Relaxed structures from a DFT study of these cases:
- H2O adsorbed on a full inhibitor layer of butanethiol (bound by BuSH → C4H9S* + ½ H2; 5.7 per nm²) on bare Ru(0001)
- the reaction C4H9S* + H2O → BuSH + OH* at a full inhibitor layer of butanethiol (bound by BuSH → C4H9S* + ½ H2; 5.7 per nm²) on bare Ru(0001)

They can include metastable forms and reference structures, such as a clean host or a free molecule. Learned potentials proposed many of the starting structures, and made any amorphous part.

A slab (C32H73ORu100S8), relaxed in r2SCAN+rVV10 with the first 50 atoms held:
214
Lattice="13.485 0 0 -6.7425 11.6784 0 0 0 30" pbc="T T F"
Ru 0 1.557 6
Ru 2.697 1.557 6
Ru 5.394 1.557 6
Ru 8.091 1.557 6
Ru 10.788 1.557 6
Ru -1.348 3.893 6
Ru 1.348 3.893 6
Ru 4.045 3.893 6
Ru 6.742 3.893 6
Ru 9.44 3.893 6
Ru -2.697 6.228 6
Ru 0 6.228 6
Ru 2.697 6.228 6
Ru 5.394 6.228 6
Ru 8.091 6.228 6
Ru -4.045 8.564 6
Ru -1.348 8.564 6
Ru 1.348 8.564 6
Ru 4.045 8.564 6
Ru 6.742 8.564 6
Ru -5.394 10.9 6
Ru -2.697 10.9 6
Ru 0 10.9 6
Ru 2.697 10.9 6
Ru 5.394 10.9 6
Ru 1.348 0.779 8.126
Ru 4.045 0.779 8.126
Ru 6.742 0.779 8.126
Ru 9.44 0.779 8.126
Ru 12.136 0.779 8.126
Ru 0 3.114 8.126
Ru 2.697 3.114 8.126
Ru 5.394 3.114 8.126
Ru 8.091 3.114 8.126
Ru 10.788 3.114 8.126
Ru -1.348 5.45 8.126
Ru 1.348 5.45 8.126
Ru 4.045 5.45 8.126
Ru 6.742 5.45 8.126
Ru 9.44 5.45 8.126
Ru -2.697 7.786 8.126
Ru 0 7.786 8.126
Ru 2.697 7.786 8.126
Ru 5.394 7.786 8.126
Ru 8.091 7.786 8.126
Ru -4.045 10.121 8.126
Ru -1.348 10.121 8.126
Ru 1.348 10.121 8.126
Ru 4.045 10.121 8.126
Ru 6.742 10.121 8.126
Ru 8.08 1.546 10.247
Ru 10.78 1.559 10.241
Ru -1.361 3.893 10.248
Ru 1.361 3.882 10.246
Ru 4.034 3.895 10.236
Ru 6.743 3.893 10.248
Ru -2.7 6.229 10.23
Ru -0.006 6.22 10.226
Ru 2.696 6.237 10.249
Ru 5.399 6.237 10.247
Ru -4.047 8.571 10.237
Ru -1.345 8.55 10.247
Ru 1.349 8.556 10.25
Ru 4.053 8.565 10.233
Ru -2.708 10.909 10.249
Ru 0.012 10.917 10.247
Ru 2.699 10.901 10.23
Ru 0.009 1.549 10.259
Ru 2.695 1.554 10.259
Ru 5.395 1.552 10.255
Ru 9.439 3.893 10.254
Ru 8.096 6.23 10.252
Ru 6.742 8.561 10.269
Ru -5.393 10.908 10.253
Ru 5.393 10.896 10.256
Ru 1.346 0.778 12.344
Ru 4.104 0.767 12.321
Ru 6.681 0.807 12.349
Ru 9.419 0.765 12.291
Ru 12.123 0.771 12.313
Ru 0.013 3.125 12.311
Ru 2.698 3.108 12.333
Ru 5.405 3.131 12.285
Ru 8.056 3.141 12.318
Ru 10.776 3.112 12.32
Ru -1.348 5.446 12.315
Ru 4.042 5.424 12.297
Ru 9.416 5.423 12.328
Ru 1.328 5.467 12.311
Ru 6.75 5.482 12.276
Ru -2.683 7.752 12.305
Ru 0.007 7.814 12.315
Ru 2.698 7.769 12.325
Ru 5.419 7.766 12.344
Ru 8.079 7.772 12.336
Ru -4.024 10.108 12.314
Ru -1.344 10.103 12.279
Ru 1.352 10.123 12.31
Ru 4.039 10.115 12.317
Ru 6.741 10.163 12.331
S -0.03 4.68 14.046
S -3.976 8.542 14.022
S 4.064 8.556 14.029
O 5.384 0.736 14.068
S 10.668 1.536 14.054
S 3.951 3.958 14.111
S 0.082 9.329 14.084
S 8.65 4.332 14.264
S -5.919 11.273 14.276
H 5.322 1.612 14.479
H 6.492 5.439 14.825
H -0.333 1.443 15.348
H 2.562 5.489 15.281
H 8.709 1.352 15.408
C 7.389 5.121 15.37
H 1.221 7.772 15.486
H -2.033 10.15 15.522
C -0.133 0.41 15.639
C 9.761 1.151 15.628
C 3.411 4.889 15.622
H -3.542 11.007 15.608
H 9.884 0.07 15.741
C 0.418 8.486 15.693
H 6.334 9.01 15.673
H 5.655 11.562 15.734
H -2.442 4.605 15.76
H 7.881 6.021 15.754
H -1.858 6.246 15.805
C -3.753 8.894 15.825
C -0.305 4.77 15.867
H 4.237 5.568 15.853
H -0.497 7.93 15.917
C 4.231 8.676 15.872
H 6.386 3.363 16.092
H 3.886 9.682 16.128
C -2.986 10.18 16.057
H -0.115 3.762 16.248
C -1.693 5.249 16.232
H 5.917 7.392 16.195
H -3.241 8.017 16.228
H -4.764 8.936 16.241
H 0.466 5.44 16.254
H 3.53 7.949 16.29
C 5.66 8.448 16.33
H 2.23 3.335 16.501
C 7.061 4.135 16.483
H 1.701 9.97 16.565
H 9.977 2.968 16.732
H 1.653 0.827 16.752
C 10.251 1.915 16.838
H 7.979 3.611 16.776
C 3.064 3.987 16.786
C 0.767 9.453 16.805
C 0.701 0.304 16.904
H 11.343 1.882 16.891
H -0.002 10.227 16.872
H 3.91 3.326 17.005
H -5.781 10.931 17.071
H 5.494 0.311 17.184
H 3.872 0.932 17.44
H 5.515 5.27 17.455
C -2.746 10.453 17.54
C 6.459 4.788 17.72
H 9.453 5.168 17.692
C -1.869 5.261 17.749
C 4.58 0.165 17.766
H 1.9 5.491 17.805
C 5.875 8.872 17.784
H -3.399 6.794 17.929
H 5.696 9.95 17.863
H 8.561 1.297 18.02
C 2.706 4.785 18.039
H 6.931 8.72 18.039
H -2.074 9.69 17.954
C 9.654 1.337 18.117
H -0.113 1.933 18.057
H -1.7 4.247 18.13
H 7.122 5.592 18.061
H 1.645 7.94 18.065
C 0.89 8.732 18.145
H -3.688 10.36 18.095
H 9.983 0.296 18.218
H 12.492 0.432 18.233
C 0.018 0.848 18.153
C -3.245 5.744 18.186
H -1.092 5.888 18.204
H 3.563 5.399 18.333
H -0.057 8.224 18.363
H 5.595 2.968 18.527
H 3.939 8.313 18.61
H 4.81 0.343 18.82
H 5.179 7.069 18.773
C 5.002 8.146 18.8
C 6.234 3.793 18.851
H 1.383 3.334 18.95
H 2.217 10.141 19.122
H 7.182 3.361 19.181
C 2.284 3.898 19.2
H 1.83 0.881 19.345
H 9.689 3.156 19.294
H 10.103 5.645 19.265
C 1.244 9.673 19.288
C 0.801 0.521 19.417
C 10.033 2.122 19.365
H 3.069 3.177 19.445
H 0.505 10.473 19.375
H 11.118 2.144 19.5
H -5.901 11.118 19.572
H 5.761 4.264 19.716
H 5.21 8.492 19.814
H 2.074 4.482 20.098
H 1.287 9.146 20.243
H 0.35 0.97 20.304
H 9.593 1.683 20.263

A slab (C36H81Ru100S9), relaxed in r2SCAN+rVV10 with the first 50 atoms held:
226
Lattice="13.485 0 0 -6.7425 11.6784 0 0 0 30" pbc="T T F"
Ru 0 1.557 6
Ru 2.697 1.557 6
Ru 5.394 1.557 6
Ru 8.091 1.557 6
Ru 10.788 1.557 6
Ru -1.349 3.893 6
Ru 1.348 3.893 6
Ru 4.045 3.893 6
Ru 6.742 3.893 6
Ru 9.439 3.893 6
Ru -2.697 6.229 6
Ru 0 6.229 6
Ru 2.697 6.229 6
Ru 5.394 6.229 6
Ru 8.091 6.229 6
Ru -4.046 8.564 6
Ru -1.349 8.564 6
Ru 1.348 8.564 6
Ru 4.045 8.564 6
Ru 6.742 8.564 6
Ru -5.394 10.9 6
Ru -2.697 10.9 6
Ru 0 10.9 6
Ru 2.697 10.9 6
Ru 5.394 10.9 6
Ru 1.348 0.779 8.126
Ru 4.045 0.779 8.126
Ru 6.742 0.779 8.126
Ru 9.439 0.779 8.126
Ru 12.136 0.779 8.126
Ru 0 3.114 8.126
Ru 2.697 3.114 8.126
Ru 5.394 3.114 8.126
Ru 8.091 3.114 8.126
Ru 10.788 3.114 8.126
Ru -1.349 5.45 8.126
Ru 1.348 5.45 8.126
Ru 4.045 5.45 8.126
Ru 6.742 5.45 8.126
Ru 9.439 5.45 8.126
Ru -2.697 7.786 8.126
Ru 0 7.786 8.126
Ru 2.697 7.786 8.126
Ru 5.394 7.786 8.126
Ru 8.091 7.786 8.126
Ru -4.046 10.121 8.126
Ru -1.349 10.121 8.126
Ru 1.348 10.121 8.126
Ru 4.045 10.121 8.126
Ru 6.742 10.121 8.126
Ru 2.691 1.568 10.24
Ru 5.392 1.553 10.237
Ru 8.089 1.552 10.243
Ru 10.786 1.556 10.24
Ru 1.352 3.884 10.249
Ru 6.732 3.903 10.248
Ru -2.695 6.23 10.24
Ru -0.009 6.221 10.234
Ru 5.397 6.243 10.243
Ru 8.084 6.23 10.238
Ru -4.048 8.57 10.242
Ru -1.344 8.557 10.244
Ru 4.05 8.566 10.235
Ru -2.707 10.902 10.235
Ru 0.004 10.904 10.245
Ru 2.701 10.9 10.245
Ru 0.009 1.559 10.254
Ru -1.357 3.892 10.259
Ru 4.043 3.894 10.252
Ru 9.45 3.89 10.257
Ru 2.695 6.229 10.256
Ru 1.355 8.552 10.251
Ru 6.735 8.574 10.273
Ru -5.393 10.903 10.259
Ru 5.401 10.903 10.256
Ru 1.363 0.781 12.32
Ru 4.058 0.778 12.282
Ru 6.767 0.769 12.315
Ru 9.416 0.763 12.301
Ru 12.123 0.782 12.318
Ru -0.004 3.148 12.327
Ru 2.68 3.146 12.343
Ru 5.389 3.086 12.311
Ru 8.057 3.141 12.296
Ru 10.779 3.112 12.325
Ru -1.337 5.433 12.323
Ru 4.051 5.42 12.308
Ru 6.783 5.449 12.298
Ru 1.347 5.479 12.286
Ru 9.42 5.454 12.311
Ru -2.667 7.745 12.31
Ru 0.009 7.807 12.316
Ru 2.707 7.767 12.326
Ru 5.43 7.77 12.343
Ru 8.096 7.784 12.31
Ru -4.02 10.116 12.332
Ru -1.345 10.11 12.296
Ru 1.352 10.12 12.315
Ru 4.053 10.108 12.317
Ru 6.755 10.179 12.355
S 10.678 1.494 14.046
S -4.025 8.473 14.033
S 4.015 8.569 14.038
S 5.361 1.486 14.065
S -0.015 9.333 14.062
S -0.252 4.576 14.19
S 8.152 4.61 14.172
S 3.552 4.292 14.284
S -5.7 11.308 14.302
H 2.015 6.014 15.138
H 11.18 3.876 15.218
H 5.966 4.668 15.193
H 6.716 6.271 15.206
H 0.824 1.782 15.32
H 12.789 0.896 15.411
H 3.43 1.635 15.43
C 6.888 5.212 15.418
H 4.245 0.069 15.617
C 0.379 0.813 15.561
C 4.396 1.153 15.607
H 8.209 1.798 15.645
C -1.335 4.159 15.629
C 2.799 5.385 15.566
C -4.688 8.236 15.735
H 7.773 8.614 15.671
H 3.188 11.669 15.718
C 10.202 1.046 15.788
H 3.647 6.02 15.842
H -0.933 8.023 15.807
C -0.052 8.667 15.774
C 3.64 8.905 15.816
H 2.769 9.568 15.782
H 8.772 7.152 15.865
H 0.837 8.034 15.857
H 5.157 10.4 15.941
H -0.879 3.284 16.102
H -2.02 6.121 16.13
C 9.064 1.882 16.328
H 9.354 2.936 16.328
H 3.34 7.957 16.264
H 11.104 1.144 16.397
H 1.377 4.094 16.514
C 4.81 9.547 16.534
C -1.46 5.308 16.607
H 5.647 8.839 16.569
H -3.818 9.989 16.612
H 0.717 10.469 16.649
H 5.263 2.747 16.739
C 2.318 4.596 16.767
C 7.343 4.979 16.844
C -3.914 8.922 16.84
C -0.087 9.747 16.835
H -1.026 10.306 16.757
C 5.078 1.671 16.851
H -0.468 5.705 16.855
H -2.898 8.514 16.9
H 1.833 0.253 17.036
C 0.745 0.358 16.961
H 6.054 1.189 16.961
H 3.041 3.804 16.997
H 7.442 3.906 17.03
H 8.337 5.415 17.004
H 7.073 11.039 17.146
H 10.299 4.549 17.63
H 6.243 6.648 17.636
H 8.39 0.38 17.702
C 8.646 1.444 17.734
H 5.374 5.127 17.694
H 1.494 6.33 17.749
H 0.68 2.321 17.824
C 6.362 5.578 17.846
H -0.831 1.45 17.937
H 3.229 1.821 17.938
C -2.166 4.858 17.882
H 3.537 10.611 17.904
C 0.255 1.332 18.027
H 7.719 1.962 17.998
C 2.14 5.479 17.999
C 4.441 9.993 17.95
C 4.234 1.415 18.096
H 7.841 9.142 18.098
H 4.105 0.334 18.219
C -4.63 8.733 18.177
C 0.049 9.147 18.232
H -1.668 3.961 18.269
H 3.114 5.907 18.265
H 1.012 8.627 18.304
H 5.232 10.644 18.336
H 8.73 7.661 18.366
H -0.719 8.376 18.36
H 10.619 1.205 18.645
H -2.682 6.837 18.586
H 3.417 8.181 18.593
C 9.663 1.692 18.842
C 4.221 8.842 18.924
H 9.852 2.759 18.967
H 0.562 4.357 18.976
C -2.203 5.93 18.959
H 5.126 8.235 19.024
C 1.566 4.731 19.194
H -3.823 10.464 19.196
H 4.901 3.107 19.268
C 6.814 5.377 19.286
H -1.193 6.197 19.281
C -3.905 9.385 19.345
C -0.065 10.175 19.349
H -1.011 10.719 19.285
H 0.742 10.909 19.298
C 0.607 0.908 19.445
C 4.832 2.019 19.358
H 5.839 1.636 19.542
H 2.188 3.869 19.451
H 6.953 4.315 19.506
H 7.771 5.875 19.468
H -2.893 8.988 19.454
H 1.69 0.865 19.584
H -6.532 11.592 19.671
H 9.293 1.308 19.796
H -2.758 5.6 19.841
H 3.956 9.211 19.917
H 6.089 5.774 20
H 1.498 5.37 20.077
H 0.203 1.605 20.182
H 4.224 1.796 20.238
H -4.432 9.221 20.287
H -0.021 9.7 20.332

A slab (C32H73ORu100S8), relaxed in r2SCAN+rVV10 with the first 50 atoms held:
214
Lattice="13.485 0 0 -6.7425 11.6784 0 0 0 30" pbc="T T F"
Ru 0 1.557 6
Ru 2.697 1.557 6
Ru 5.394 1.557 6
Ru 8.091 1.557 6
Ru 10.788 1.557 6
Ru -1.349 3.893 6
Ru 1.348 3.893 6
Ru 4.045 3.893 6
Ru 6.742 3.893 6
Ru 9.439 3.893 6
Ru -2.697 6.229 6
Ru 0 6.229 6
Ru 2.697 6.229 6
Ru 5.394 6.229 6
Ru 8.091 6.229 6
Ru -4.046 8.564 6
Ru -1.349 8.564 6
Ru 1.348 8.564 6
Ru 4.045 8.564 6
Ru 6.742 8.564 6
Ru -5.394 10.9 6
Ru -2.697 10.9 6
Ru 0 10.9 6
Ru 2.697 10.9 6
Ru 5.394 10.9 6
Ru 1.348 0.779 8.126
Ru 4.045 0.779 8.126
Ru 6.742 0.779 8.126
Ru 9.439 0.779 8.126
Ru 12.136 0.779 8.126
Ru 0 3.114 8.126
Ru 2.697 3.114 8.126
Ru 5.394 3.114 8.126
Ru 8.091 3.114 8.126
Ru 10.788 3.114 8.126
Ru -1.349 5.45 8.126
Ru 1.348 5.45 8.126
Ru 4.045 5.45 8.126
Ru 6.742 5.45 8.126
Ru 9.439 5.45 8.126
Ru -2.697 7.786 8.126
Ru 0 7.786 8.126
Ru 2.697 7.786 8.126
Ru 5.394 7.786 8.126
Ru 8.091 7.786 8.126
Ru -4.046 10.121 8.126
Ru -1.349 10.121 8.126
Ru 1.348 10.121 8.126
Ru 4.045 10.121 8.126
Ru 6.742 10.121 8.126
Ru 0.012 1.547 10.242
Ru 8.095 1.539 10.24
Ru 10.78 1.549 10.245
Ru 2.698 1.558 10.234
Ru 1.36 3.879 10.247
Ru 4.041 3.893 10.239
Ru 6.726 3.895 10.246
Ru -2.694 6.229 10.236
Ru -0.008 6.221 10.247
Ru 5.398 6.239 10.244
Ru 8.087 6.229 10.235
Ru 1.354 8.548 10.243
Ru -4.045 8.568 10.243
Ru -1.349 8.56 10.241
Ru 4.046 8.566 10.236
Ru -2.708 10.912 10.237
Ru -0.007 10.91 10.236
Ru 5.386 1.55 10.263
Ru -1.358 3.892 10.252
Ru 9.453 3.877 10.256
Ru 2.699 6.222 10.25
Ru 6.737 8.57 10.273
Ru -5.392 10.895 10.259
Ru 2.712 10.92 10.273
Ru 5.395 10.896 10.255
Ru 1.364 0.767 12.311
Ru 4.066 0.761 12.282
Ru 6.769 0.788 12.317
Ru 12.131 0.766 12.297
Ru 0.005 3.12 12.303
Ru 2.707 3.094 12.331
Ru 5.384 3.089 12.315
Ru 8.036 3.15 12.28
Ru 10.788 3.139 12.331
Ru -1.329 5.418 12.314
Ru 4.059 5.402 12.299
Ru 1.342 5.472 12.302
Ru 6.794 5.452 12.298
Ru 9.44 5.454 12.306
Ru -2.668 7.747 12.308
Ru -0.002 7.777 12.32
Ru 2.705 7.754 12.312
Ru 5.422 7.763 12.341
Ru 8.089 7.777 12.311
Ru -4.012 10.114 12.34
Ru -1.321 10.137 12.304
Ru 1.325 10.1 12.272
Ru 4.059 10.097 12.332
Ru 6.754 10.17 12.351
Ru 9.361 0.759 12.512
S -4.034 8.455 14.027
S 4.003 8.535 14.026
O 7.895 0.73 14.102
S 10.891 1.548 14.059
S -0.078 4.607 14.103
S -0.003 9.392 14.061
S 3.87 3.978 14.157
S 8.158 4.591 14.156
S -5.68 11.347 14.329
H 7.873 1.644 14.427
H 2.613 5.802 15.079
H 5.904 0.27 15.233
H -0.357 1.429 15.249
H 6.073 4.577 15.331
H 1.363 1.731 15.448
H -2.096 4.414 15.369
H 6.815 6.187 15.368
C 3.309 5.098 15.541
C 7 5.121 15.519
H -2.153 10.821 15.462
H 9.83 0.058 15.58
C 0.584 0.971 15.559
C -1.064 4.613 15.669
C -4.648 8.188 15.745
H 7.788 8.493 15.7
C 10.454 0.933 15.767
H 4.212 5.645 15.832
H -1.271 6.743 15.777
C 3.681 8.714 15.834
C -0.204 9.993 15.797
H 8.891 7.106 15.89
H 2.961 9.534 15.905
C -1.191 11.138 15.877
H 8.874 2.347 15.976
H 5.527 9.765 16.025
H 0.793 10.299 16.122
H 11.395 0.625 16.226
H 3.196 7.792 16.158
H -0.69 3.773 16.264
H 1.705 3.992 16.412
C -0.918 5.923 16.414
H -0.519 9.123 16.38
C 9.709 1.977 16.575
H 0.145 6.112 16.603
H 5.584 8.111 16.608
C 4.962 9.014 16.589
H -3.901 10.015 16.56
C 2.684 4.379 16.716
H 4.941 2.015 16.752
H 10.349 2.848 16.756
H -2.85 8.633 16.838
C -3.898 8.951 16.814
H 3.515 0.996 16.858
C 7.561 4.811 16.892
C 0.546 0.436 16.979
H 3.289 3.513 17.002
H 7.601 3.727 17.031
H 8.595 5.169 16.973
H 6.496 11.366 17.085
H -5.259 11.593 17.2
C 4.483 1.204 17.326
C -1.367 11.649 17.301
H -2.753 5.99 17.543
H 2.007 6.222 17.604
H 6.354 0.217 17.729
H 8.761 0.434 17.74
C -1.679 5.897 17.741
H -0.617 2.048 17.804
H 1.112 2.317 17.823
C 9.191 1.429 17.907
H 5.684 5.076 17.903
C 2.542 5.316 17.913
H 6.687 6.516 17.865
H -1.789 10.86 17.931
C 0.345 1.557 17.993
C 6.718 5.429 18.002
C 4.708 9.51 18.011
H 4.098 10.419 17.958
H 7.868 8.998 18.091
H -1.544 4.918 18.218
H 3.539 5.652 18.214
C -4.554 8.743 18.178
H 4.301 1.562 18.343
H 8.366 2.058 18.257
H -1.318 7.978 18.253
H 8.968 7.679 18.441
H 5.663 9.809 18.456
H 3.039 8.223 18.555
H 11.115 0.77 18.679
C -1.221 6.986 18.701
H 0.805 4.417 18.853
C 4.03 8.497 18.923
C 10.258 1.366 18.992
H -0.169 6.849 18.964
H 4.622 7.58 18.993
H -3.942 10.636 19.031
C 1.834 4.686 19.104
H 10.626 2.369 19.228
C -3.924 9.574 19.286
C 0.413 1.087 19.439
H 2.344 3.774 19.426
C 7.248 5.097 19.39
H 8.275 5.452 19.509
H -2.882 9.294 19.451
H 13.177 0.289 19.634
H 7.25 4.018 19.561
H -1.802 6.981 19.625
H 1.405 0.697 19.675
H 9.869 0.927 19.913
H 3.91 8.895 19.932
H 1.804 5.37 19.955
H 0.201 1.902 20.134
H 6.642 5.557 20.173
H -4.457 9.449 20.231

A slab (C32H73ORu100S8), relaxed in r2SCAN+rVV10 with the first 50 atoms held:
214
Lattice="13.485 0 0 -6.7425 11.6784 0 0 0 30" pbc="T T F"
Ru 0 1.557 6
Ru 2.697 1.557 6
Ru 5.394 1.557 6
Ru 8.091 1.557 6
Ru 10.788 1.557 6
Ru -1.348 3.893 6
Ru 1.348 3.893 6
Ru 4.045 3.893 6
Ru 6.742 3.893 6
Ru 9.44 3.893 6
Ru -2.697 6.228 6
Ru 0 6.228 6
Ru 2.697 6.228 6
Ru 5.394 6.228 6
Ru 8.091 6.228 6
Ru -4.045 8.564 6
Ru -1.348 8.564 6
Ru 1.348 8.564 6
Ru 4.045 8.564 6
Ru 6.742 8.564 6
Ru -5.394 10.9 6
Ru -2.697 10.9 6
Ru 0 10.9 6
Ru 2.697 10.9 6
Ru 5.394 10.9 6
Ru 1.348 0.779 8.126
Ru 4.045 0.779 8.126
Ru 6.742 0.779 8.126
Ru 9.44 0.779 8.126
Ru 12.136 0.779 8.126
Ru 0 3.114 8.126
Ru 2.697 3.114 8.126
Ru 5.394 3.114 8.126
Ru 8.091 3.114 8.126
Ru 10.788 3.114 8.126
Ru -1.348 5.45 8.126
Ru 1.348 5.45 8.126
Ru 4.045 5.45 8.126
Ru 6.742 5.45 8.126
Ru 9.44 5.45 8.126
Ru -2.697 7.786 8.126
Ru 0 7.786 8.126
Ru 2.697 7.786 8.126
Ru 5.394 7.786 8.126
Ru 8.091 7.786 8.126
Ru -4.045 10.121 8.126
Ru -1.348 10.121 8.126
Ru 1.348 10.121 8.126
Ru 4.045 10.121 8.126
Ru 6.742 10.121 8.126
Ru 0.013 1.547 10.239
Ru 8.091 1.541 10.239
Ru 10.778 1.55 10.246
Ru 2.698 1.558 10.234
Ru 1.36 3.88 10.246
Ru 4.041 3.891 10.237
Ru 6.729 3.89 10.245
Ru -2.696 6.233 10.231
Ru -0.009 6.223 10.246
Ru 8.093 6.229 10.237
Ru 1.353 8.55 10.244
Ru -4.046 8.568 10.242
Ru -1.35 8.56 10.242
Ru 4.046 8.565 10.236
Ru -2.71 10.911 10.239
Ru -0.008 10.912 10.237
Ru 5.385 1.552 10.264
Ru -1.359 3.893 10.25
Ru 9.449 3.881 10.257
Ru 2.699 6.223 10.25
Ru 5.399 6.238 10.252
Ru 6.737 8.571 10.276
Ru -5.392 10.894 10.26
Ru 2.709 10.922 10.27
Ru 5.394 10.896 10.254
Ru 1.363 0.767 12.31
Ru 4.065 0.761 12.281
Ru 6.771 0.796 12.319
Ru 12.133 0.766 12.296
Ru 0.006 3.12 12.3
Ru 2.706 3.093 12.33
Ru 5.391 3.094 12.317
Ru 10.79 3.134 12.328
Ru 8.048 3.168 12.287
Ru -1.331 5.419 12.312
Ru 4.054 5.404 12.298
Ru 9.425 5.437 12.318
Ru 1.337 5.472 12.304
Ru 6.766 5.473 12.273
Ru -2.673 7.744 12.306
Ru -0.004 7.777 12.321
Ru 2.701 7.756 12.313
Ru 5.419 7.764 12.349
Ru 8.082 7.764 12.318
Ru -4.013 10.114 12.344
Ru -1.322 10.141 12.306
Ru 1.321 10.102 12.272
Ru 4.054 10.103 12.33
Ru 6.75 10.169 12.351
Ru 9.364 0.761 12.511
S -4.028 8.443 14.022
S 4.001 8.542 14.022
O 7.9 0.74 14.1
S 10.899 1.526 14.068
S 3.892 3.958 14.145
S -0.079 4.607 14.097
S -0.004 9.399 14.062
S 8.515 4.393 14.253
S -5.676 11.337 14.323
H 7.89 1.655 14.424
H 6.248 4.627 15.093
H 2.694 5.807 15.085
H 5.917 0.285 15.23
H 7.114 6.171 15.171
H -0.334 1.425 15.262
H 1.39 1.722 15.434
H -2.074 4.403 15.395
C 7.195 5.098 15.363
C 3.371 5.081 15.542
H -2.109 10.819 15.539
H 9.852 0 15.566
C 0.61 0.965 15.558
C -1.039 4.609 15.678
C 10.48 0.869 15.769
H 4.29 5.598 15.834
H -1.25 6.74 15.785
C -4.559 8.154 15.765
H 7.861 8.401 15.76
C 3.728 8.696 15.839
C -0.13 10.03 15.794
H 9.047 7.078 15.915
H 2.998 9.504 15.944
C -1.134 11.158 15.902
H 5.568 9.767 15.994
H 8.881 2.242 16.063
H 0.875 10.367 16.058
H 11.429 0.545 16.203
H 3.265 7.763 16.164
H -0.65 3.773 16.268
H 1.739 3.998 16.389
C -0.888 5.921 16.419
H -0.395 9.167 16.412
H 5.656 8.104 16.544
H -3.87 10.023 16.537
C 9.752 1.892 16.618
H 0.176 6.113 16.597
C 5.026 9 16.56
C 2.721 4.366 16.707
H 4.98 2.03 16.765
H 10.381 2.777 16.768
C 7.573 4.791 16.805
H -2.755 8.69 16.808
C -3.816 8.964 16.804
C 0.594 0.432 16.979
H 3.588 0.984 16.994
H 3.308 3.489 16.995
H 7.489 3.711 16.976
H 8.629 5.041 16.973
H 6.535 11.374 17.102
H -5.214 11.575 17.18
C 5.497 0.009 17.326
C 4.581 1.223 17.387
H 5.656 5.301 17.633
H -2.712 5.982 17.566
H 2.064 6.216 17.596
H 6.493 0.283 17.694
H 6.826 6.608 17.67
H 8.886 0.334 17.831
H -0.525 2.062 17.826
H 1.208 2.303 17.809
C 6.711 5.529 17.82
C -1.636 5.895 17.753
C 2.579 5.3 17.907
C 9.306 1.337 17.974
C 0.433 1.556 17.996
C 4.807 9.469 17.998
H 4.199 10.38 17.978
H -1.613 10.898 17.991
H 7.98 8.975 18.121
H -1.491 4.918 18.231
H 3.577 5.616 18.227
H -1.271 7.978 18.248
C -4.433 8.75 18.186
H 4.462 1.6 18.406
H 8.487 1.957 18.354
H 5.773 9.755 18.426
H -4.361 7.69 18.459
H 3.14 8.187 18.561
H 11.272 0.715 18.662
C -1.173 6.99 18.704
H 0.815 4.421 18.816
H 4.728 7.516 18.932
C 4.145 8.44 18.904
C 10.419 1.296 19.012
H -0.12 6.854 18.963
H -3.848 10.668 19.001
C 1.844 4.676 19.084
H 10.779 2.305 19.231
C 7.07 5.167 19.255
C -3.803 9.611 19.271
C 0.524 1.086 19.44
H 2.335 3.756 19.411
H 6.909 4.102 19.44
H -2.753 9.355 19.423
H 8.123 5.382 19.459
H 13.294 0.285 19.647
H -1.75 6.993 19.63
H 1.521 0.698 19.66
H 10.079 0.85 19.949
H 1.808 5.357 19.937
H 4.062 8.814 19.926
H 6.47 5.727 19.976
H 0.321 1.9 20.139
H -4.318 9.488 20.226
